Relaxed structures from a DFT study of gaseous InMe2(OSiMe3); name: dimethyl(trimethylsiloxo)indium

They can include metastable forms and fragments. An ion may have rearranged or come apart. Learned potentials proposed many of the starting structures.

The neutral form of InMe2(OSiMe3) (5 C, 15 H, 1 In, 1 O and 1 Si atoms, singlet), relaxed in ωB97X-D3(BJ):
23
pbc="F F F"
In 1.398 0.647 -1.321
C 1.708 -1.427 -1.697
H 0.946 -1.786 -2.406
H 2.701 -1.625 -2.126
H 1.597 -1.999 -0.764
C 2.194 2.501 -1.991
H 2.708 2.995 -1.152
H 2.903 2.387 -2.823
H 1.366 3.153 -2.306
C -2.242 0.959 1.842
Si -0.956 -0.018 0.899
C 0.108 -0.97 2.12
C -1.824 -1.257 -0.214
O -0.04 1.007 0.023
H -1.763 1.691 2.513
H -2.877 0.299 2.456
H -2.896 1.515 1.151
H 0.626 -0.282 2.809
H 0.874 -1.571 1.604
H -0.5 -1.66 2.728
H -2.451 -0.743 -0.961
H -1.101 -1.89 -0.754
H -2.478 -1.925 0.37

The cation of InMe2(OSiMe3) (5 C, 15 H, 1 In, 1 O and 1 Si atoms, charge +1, doublet), relaxed in ωB97X-D3(BJ):
23
pbc="F F F"
In 0.276 1.66 0.061
C 1.739 1.24 -1.951
H 2.524 0.699 -1.411
H 1.013 0.651 -2.524
H 1.929 2.27 -2.27
C -0.628 3.48 -0.403
H 0.143 4.263 -0.427
H -1.106 3.389 -1.388
H -1.378 3.709 0.366
C -1.49 -0.534 -0.177
Si -0.013 -1.213 0.807
C -0.559 -1.825 2.464
C 0.879 -2.492 -0.194
O 0.969 0.138 0.996
H -2.057 0.245 0.368
H -1.219 -0.155 -1.185
H -2.226 -1.33 -0.378
H 0.312 -2.13 3.065
H -1.105 -1.052 3.027
H -1.218 -2.702 2.36
H 0.248 -3.382 -0.346
H 1.794 -2.817 0.327
H 1.172 -2.113 -1.186

The anion of InMe2(OSiMe3) (5 C, 15 H, 1 In, 1 O and 1 Si atoms, charge -1, doublet), relaxed in ωB97X-D3(BJ):
23
pbc="F F F"
In 1.999 0.742 -0.639
C 1.83 -1.277 -1.551
H 1.022 -1.271 -2.306
H 2.772 -1.556 -2.055
H 1.599 -2.053 -0.803
C 2.101 2.353 -2.148
H 2.053 3.345 -1.67
H 3.029 2.297 -2.744
H 1.238 2.257 -2.832
C -2.214 0.93 1.924
Si -0.886 0.025 0.926
C 0.005 -1.126 2.132
C -1.802 -1.086 -0.298
O 0.089 1.069 0.21
H -1.749 1.561 2.699
H -2.905 0.226 2.42
H -2.807 1.588 1.267
H 0.52 -0.542 2.914
H 0.77 -1.719 1.605
H -0.696 -1.823 2.623
H -2.379 -0.477 -1.014
H -1.086 -1.694 -0.875
H -2.502 -1.769 0.216
